Relaxed surfaces of ZnCu2In2S5 (I-42d)

Miller indices refer to the conventional cell with roughly a = 5.5 Å, c = 55.0 Å. A slab's termination, or an adsorbate's site, needn't be the most stable one. Unless it was free, the lattice is the bulk crystal's, which may come from another functional.

A (110) slab (24 Cu, 24 In, 60 S and 12 Zn atoms), relaxed in r2SCAN+rVV10:
120
Lattice="7.7348 0 0 -3.8674 27.5599 0 0 0 24.2381" pbc="T T F"
S 2.179 9.52 7.021
S 2.141 20.738 7.005
S 6.028 3.984 7.119
S 5.751 9.624 7.148
S -1.808 15.124 7.147
S -2.007 20.795 7.13
S -1.951 26.338 7.1
S 1.783 15.074 7.157
S 1.895 26.344 7.223
S 1.863 4.045 7.26
In 0.186 10.592 7.702
In 3.843 16.154 7.735
In 0.146 21.777 7.742
In 4.028 5.019 7.836
Cu 3.882 10.682 7.789
Cu -0.002 16.229 7.805
Cu 3.859 21.843 7.812
Zn -3.825 27.293 7.806
Zn -0.1 27.323 7.836
Cu 0 5.129 7.903
Cu 1.878 19.599 8.949
Cu 1.916 8.449 9.002
Zn -1.888 13.807 9.043
Cu -1.945 25.162 9.046
Cu 5.76 2.928 9.114
S 3.88 12.509 9.068
Zn 1.903 13.805 9.079
S 0.112 18.055 9.068
In -2.003 19.36 9.134
S 4.024 23.616 9.148
S 0.125 6.948 9.178
In 5.74 8.259 9.206
In 1.929 24.924 9.239
In 1.836 2.712 9.329
S 0.01 12.468 9.27
S 3.642 18.058 9.256
S -0.174 23.628 9.323
S 3.965 1.435 9.384
S 7.519 1.374 9.379
S 3.68 6.915 9.357
S 1.848 9.706 10.978
S 2.024 15.138 11.036
S -2.043 15.155 11.004
Cu 3.851 16.548 10.988
S 1.821 20.787 10.957
S 5.693 4.163 11.097
Cu -0.007 11.071 11.102
In 3.883 11.128 11.133
In -0.003 16.569 11.071
Cu -0.036 22.159 11.098
S -1.94 26.325 11.071
Cu 3.836 5.533 11.197
S 5.899 9.689 11.247
S -1.832 20.721 11.222
In 3.886 22.161 11.165
Zn 7.705 0.042 11.297
Zn 3.864 0.083 11.301
In 0.001 5.573 11.255
S 1.909 26.279 11.336
S 2.018 4.128 11.374
S -0.025 12.499 12.902
Zn 1.903 13.822 12.941
Zn -1.937 13.863 12.937
S 3.952 17.908 12.864
S 3.969 6.941 13.016
Cu -1.966 19.313 13.041
In 1.935 19.353 12.983
S 0.097 23.469 12.991
In 1.952 8.381 13.073
Cu 5.765 8.379 13.14
S -0.108 17.943 13.141
In -1.918 24.908 13.106
Cu 1.927 24.851 13.136
S 0.091 1.358 13.203
S 3.758 1.375 13.234
Cu 1.917 2.768 13.25
In 5.798 2.789 13.167
S 3.862 12.545 13.167
S -0.113 7.007 13.281
S 3.781 23.486 13.26
S 5.627 9.848 14.915
S -1.836 15.215 14.854
S 1.717 15.154 14.859
In 3.77 16.492 14.909
S -2.121 20.695 14.881
S 1.709 4.278 14.982
In -0.005 11.144 14.999
In -0.061 22.039 15.032
S 1.944 26.247 14.968
In 3.798 5.58 15.104
S 2.091 9.836 15.09
Cu -0.041 16.708 15.125
S 2.059 20.728 15.06
Zn 3.913 0.027 15.195
Zn 7.704 0.025 15.159
S 5.913 4.275 15.17
Cu 3.856 11.382 15.192
Cu 3.85 22.229 15.236
S -1.922 26.289 15.17
Cu -0.056 5.819 15.289
Cu 1.934 18.909 16.335
Cu 5.799 2.449 16.433
Cu 1.926 8.063 16.426
Zn 1.976 13.513 16.432
Zn 5.701 13.543 16.402
In -1.773 18.799 16.402
Cu -1.919 24.462 16.449
In 1.91 2.375 16.503
In 5.947 7.997 16.496
In 2.119 24.372 16.536
S -0.039 12.564 17.015
S 3.797 17.825 16.978
S -0.151 1.294 17.081
S 3.993 1.344 17.091
S 3.794 7.015 17.108
S 3.851 12.558 17.138
S 0.227 17.764 17.12
S -0.05 23.404 17.091
S 0.207 6.958 17.234
S 4.113 23.3 17.217

A (112) slab (24 Cu, 24 In, 60 S and 12 Zn atoms), relaxed in r2SCAN+rVV10 with the first 40 atoms held:
120
Lattice="7.7348 0 0 0 27.8299 0 0 0 25.3621" pbc="T T F"
S 3.982 6.57 11
S 1.819 20.485 11
S 7.62 6.538 11.227
S 5.916 20.453 11.227
In 1.934 7.935 11.307
Cu 5.801 7.938 11.308
In 3.867 21.849 11.307
Cu 0 21.853 11.308
S 0.001 12.093 11.78
S 5.8 26.008 11.78
S 3.866 12.063 11.997
S 1.935 25.978 11.997
Zn 1.934 13.378 12.071
Zn 5.801 13.378 12.071
Zn 0 27.292 12.071
Zn 3.867 27.292 12.071
S 1.822 3.538 12.528
S 3.979 17.453 12.528
S 5.913 3.507 12.753
Cu 0 4.902 12.834
In 3.867 4.906 12.835
S 7.623 17.422 12.753
In 1.934 18.82 12.835
Cu 5.801 18.817 12.834
S 5.688 9.065 13.306
S 0.114 22.979 13.306
S 2.047 9.033 13.527
S 3.754 22.948 13.527
In 0 10.427 13.61
Cu 3.867 10.431 13.61
Cu 1.934 24.346 13.61
In 5.801 24.342 13.61
S 3.977 0.494 14.167
S 7.625 0.493 14.17
S 1.824 14.409 14.167
S 5.911 14.408 14.17
In 1.934 1.875 14.362
Cu 5.801 1.871 14.362
Cu 0 15.786 14.362
In 3.867 15.79 14.362
S 3.661 7.023 7.195
S 0.09 7.078 7.214
S 2.14 20.938 7.195
S 5.711 20.993 7.214
S 7.715 12.605 7.853
S 5.821 26.519 7.853
In 5.695 7.95 7.963
Cu 1.92 8.067 8.015
S 3.858 12.643 7.952
In 0.107 21.865 7.963
Cu 3.881 21.981 8.015
S 1.943 26.558 7.952
S 5.731 4.117 8.665
Zn 1.843 13.518 8.65
Zn 5.862 13.532 8.656
S 0.07 18.032 8.665
Zn 3.958 27.433 8.65
Zn 7.674 27.447 8.656
S 2.159 3.975 8.808
S 3.643 17.89 8.808
Cu 3.86 5.471 8.869
Cu 1.941 19.386 8.869
In 0.162 5.297 8.977
In 5.64 19.212 8.977
S 1.762 9.676 9.532
S 4.039 23.591 9.532
Cu 7.713 11.182 9.627
Cu 5.823 25.097 9.627
S 5.948 9.644 9.733
S 7.588 23.559 9.733
In 3.861 10.962 9.753
In 1.94 24.877 9.753
S 0.121 1.086 10.397
S 3.766 1.066 10.397
S 2.035 14.981 10.397
S 5.68 15.001 10.397
Cu 1.939 2.516 10.458
In 5.799 2.492 10.465
In 0.002 16.407 10.465
Cu 3.863 16.431 10.458
S 0.201 6.003 14.809
S 5.6 19.918 14.809
S 3.766 6.093 15.027
S 2.035 20.008 15.027
In 5.924 7.361 15.109
In 7.612 21.276 15.109
Cu 1.888 7.515 15.263
Cu 3.914 21.43 15.263
S 3.842 11.534 15.61
S 1.959 25.449 15.61
S 7.716 11.527 15.826
S 5.82 25.442 15.826
Zn 1.943 12.836 15.936
Zn 3.858 26.75 15.936
Zn 5.754 12.832 15.955
Zn 0.047 26.747 15.955
Cu 3.901 4.136 16.074
Cu 1.9 18.051 16.074
S 5.843 3.14 16.318
S 7.693 17.055 16.318
S 2.055 3.038 16.583
S 3.747 16.953 16.583
In 3.682 9.458 16.904
Cu 7.713 9.548 16.855
In 2.119 23.373 16.904
Cu 5.823 23.463 16.855
In 0.111 4.73 17.061
In 5.691 18.645 17.061
S 1.687 8.278 17.409
S 5.847 8.42 17.356
S 4.114 22.193 17.409
S 7.689 22.335 17.356
Cu 1.945 1.065 17.555
In 5.801 1.063 17.564
In 0 14.978 17.564
Cu 3.857 14.98 17.555
S 2.036 13.794 18.035
S 5.679 13.815 18.045
S 0.122 27.73 18.045
S 3.765 27.709 18.035

A (105) slab (24 Cu, 24 In, 60 S and 12 Zn atoms), relaxed in r2SCAN+rVV10 with the first 50 atoms held:
120
Lattice="5.4693 0 0 -2.7347 30.7653 0 0 0 28.6073" pbc="T T F"
S 1.291 20.36 11.521
S 4.179 2.018 11.58
S 1.369 8.046 11.608
S 4.101 14.26 11.638
S -1.367 26.534 11.626
Cu 0 0.199 12.116
Cu 2.735 6.258 12.069
Cu 0 12.476 12.101
Zn 2.735 18.611 12.093
Cu 0 24.747 12.084
S 1.446 4.438 12.607
S 4.264 10.616 12.705
S -1.208 22.891 12.691
S 1.527 29.107 12.719
S 1.446 16.794 12.803
Zn 2.735 2.621 13.318
Cu 0 8.757 13.309
Cu 2.735 14.974 13.341
Cu 0 21.033 13.294
Cu 2.735 27.251 13.326
S 4.101 6.972 13.772
S 1.369 13.187 13.803
S -1.291 19.214 13.831
S 1.367 25.463 13.785
S 1.291 0.873 13.889
In 0 5.047 14.521
In 2.735 11.257 14.549
Zn 0 17.396 14.542
In 2.735 23.535 14.536
In 0 29.745 14.564
S 4.024 15.647 15.115
S 1.208 21.677 15.139
S 4.024 3.155 15.194
S 1.205 9.401 15.155
S -1.527 27.89 15.171
In 2.735 19.822 15.746
Zn 0 1.406 15.767
In 2.735 7.545 15.76
In 0 13.755 15.789
In 0 26.032 15.774
S 1.291 17.929 16.421
S 1.369 5.615 16.507
S 4.101 11.83 16.538
S -1.367 24.104 16.525
S 1.444 30.353 16.479
Cu 2.735 3.828 16.969
Cu 0 10.045 17.001
Zn 2.735 16.181 16.992
Cu 0 22.316 16.984
Cu 2.735 28.534 17.015
S 3.916 0.683 7.435
S 3.953 13.031 7.412
S -1.509 25.263 7.429
S 1.349 6.796 7.561
S 1.081 19.195 7.594
Cu -0.078 2.075 8.022
Cu -0.032 14.417 8.024
Cu -0.026 26.667 8.027
Cu 2.762 8.306 8.051
Zn 2.736 20.442 8.104
Cu -0.275 11.762 8.704
Cu -0.317 23.948 8.717
Cu 2.407 30.136 8.724
Zn 2.438 5.269 8.805
Cu 2.352 17.812 8.767
S 4.241 9.594 8.874
S 1.441 15.694 8.91
S 1.447 27.979 8.88
S -1.202 21.727 8.961
S 1.345 3.281 9.06
In 2.886 13.699 9.531
In 2.87 25.986 9.52
In 2.881 1.324 9.573
In 0.05 7.549 9.57
Zn 0.072 19.799 9.625
S -1.445 18.087 10.19
S 1.255 24.164 10.232
S 4.097 5.614 10.291
S 1.273 11.91 10.258
S -1.494 30.339 10.271
Zn 0.004 3.791 10.936
In 2.729 9.994 10.893
In 0.007 16.163 10.922
In 2.716 22.29 10.914
In 0.013 28.441 10.9
S 1.405 2.033 17.498
S 4.238 8.185 17.595
S -1.23 20.465 17.576
S 1.499 26.674 17.602
S 1.428 14.373 17.681
Zn 2.721 0.242 18.23
Cu 0.024 18.638 18.244
Cu 0.057 6.386 18.267
Cu 2.794 12.614 18.301
Cu 2.797 24.896 18.284
S 4.19 4.525 18.615
S 1.458 10.746 18.633
S 1.477 23.007 18.615
S -1.297 16.802 18.7
S -1.355 29.177 18.713
In -0.043 2.486 19.515
In 2.725 20.995 19.538
In 2.735 8.778 19.557
Zn -0.012 14.923 19.561
In 0.069 27.298 19.636
S 3.927 0.692 20.134
In 2.339 4.921 20.145
S 3.924 13.319 20.118
S 1.129 19.258 20.138
S 1.145 7.012 20.165
In -0.379 11.261 20.19
In -0.369 23.455 20.154
S -1.571 25.526 20.167
Zn 2.4 29.523 20.189
In 2.314 17.143 20.279
S 1.335 3.178 21.387
S 4.184 9.409 21.386
S 1.185 15.446 21.404
S -1.338 21.672 21.388
S 1.564 27.883 21.39

A (107) slab (24 Cu, 24 In, 60 S and 12 Zn atoms), relaxed in r2SCAN+rVV10 with the first 45 atoms held:
120
Lattice="5.4693 0 0 -2.7347 33.5557 0 0 0 27.6934" pbc="T T F"
Cu 0 17.056 11.52
S 1.444 28.93 11.539
S 1.205 5.276 11.662
S 4.179 15.178 11.785
Cu 2.735 27.052 11.804
In 2.735 3.351 11.99
S 1.527 25.126 12.13
Zn 0 13.275 12.224
S 1.369 1.333 12.447
S 4.024 11.461 12.535
Cu 2.735 23.202 12.459
Cu 0 33.053 12.643
S 1.367 21.367 12.652
In 0 9.491 12.925
S -1.289 31.174 12.909
In 2.735 19.349 13.113
Zn 0 29.273 13.347
S 4.101 7.477 13.385
S 1.208 17.423 13.438
Cu 0 5.644 13.582
S -1.444 27.46 13.657
In 2.735 15.499 13.768
S 4.264 3.716 13.908
In 0 25.489 14.048
Cu 0 1.788 14.234
S 1.291 13.528 14.16
S -1.527 23.565 14.378
S 1.366 33.511 14.431
Zn 2.735 11.715 14.47
In 0 21.639 14.703
S 1.446 9.813 14.907
In 2.735 31.497 14.891
Cu 2.735 7.934 15.173
S -1.367 19.621 15.164
S 1.289 29.527 15.281
S 1.369 6.099 15.369
Cu 0 17.786 15.357
Zn 2.735 27.713 15.593
S -1.208 15.861 15.686
In 2.735 4.081 15.826
Cu 0 13.936 16.012
S 1.444 25.81 16.031
S 1.205 2.156 16.154
S 4.179 12.058 16.277
Cu 2.735 23.932 16.296
S 1.362 8.65 7.135
S -1.187 18.211 7.266
S 1.263 28.16 7.308
S 1.238 4.445 7.675
In 2.26 6.603 7.833
S 3.99 14.465 8.03
Cu 2.684 29.533 8.054
Zn -0.334 16.433 8.246
S 1.371 24.487 8.176
S 1.421 0.792 8.318
Cu 2.314 26.522 8.4
Cu 2.34 2.819 8.647
S 3.952 10.382 8.681
S 1.159 20.478 8.785
Cu 0.066 8.713 8.923
In -0.423 12.455 8.895
In 2.811 18.628 9.093
In 2.381 22.496 9.159
S -1.365 30.615 9.223
Zn -0.265 32.658 9.283
S 4.254 6.814 9.396
In 0.143 28.601 9.434
Cu 0.126 4.935 9.581
S 1.376 16.65 9.74
S 4.12 3.159 9.946
S -1.514 26.775 9.895
Zn 2.709 14.787 9.95
In -0.028 24.845 10.193
In 0.049 1.159 10.322
S 1.461 12.852 10.437
Cu 2.874 10.961 10.567
S -1.249 22.728 10.728
Cu 0.111 20.805 10.787
S 1.379 32.684 10.818
S 1.342 9.198 10.875
Zn 2.738 30.793 11.135
S -1.243 18.981 11.181
In 2.755 7.205 11.326
In 2.791 0.262 16.56
S 1.492 22.002 16.637
Zn 0.007 10.2 16.679
S -1.331 31.768 16.928
S 4.099 8.311 17.004
Cu 2.843 20.173 17.027
S 1.486 18.249 17.09
Cu 0.181 29.994 17.287
S -1.27 28.126 17.383
In 0.021 6.282 17.475
In 2.704 16.128 17.62
S 4.069 4.288 17.906
S 1.219 14.198 17.926
Zn -0.033 26.172 17.861
S -1.364 24.315 18.083
Cu 0.413 2.461 18.207
Cu 2.365 32.094 18.261
S 4.357 0.644 18.421
In 2.877 12.371 18.382
Zn 2.449 8.297 18.536
S 1.368 10.349 18.599
In -0.356 18.471 18.654
In 0.076 22.332 18.722
In 2.305 28.47 18.902
S -1.579 20.489 19.032
Cu 2.186 4.462 19.232
S 1.199 30.527 19.259
Cu -0.424 14.45 19.419
S 1.388 6.599 19.487
S 4.101 16.484 19.641
Zn 2.396 24.515 19.573
Cu -0.053 11.433 19.764
S 1.241 26.48 19.792
In 3.746 2.364 20.319
S 1.106 2.807 20.282
S 3.997 12.809 20.51
S 1.534 22.748 20.562
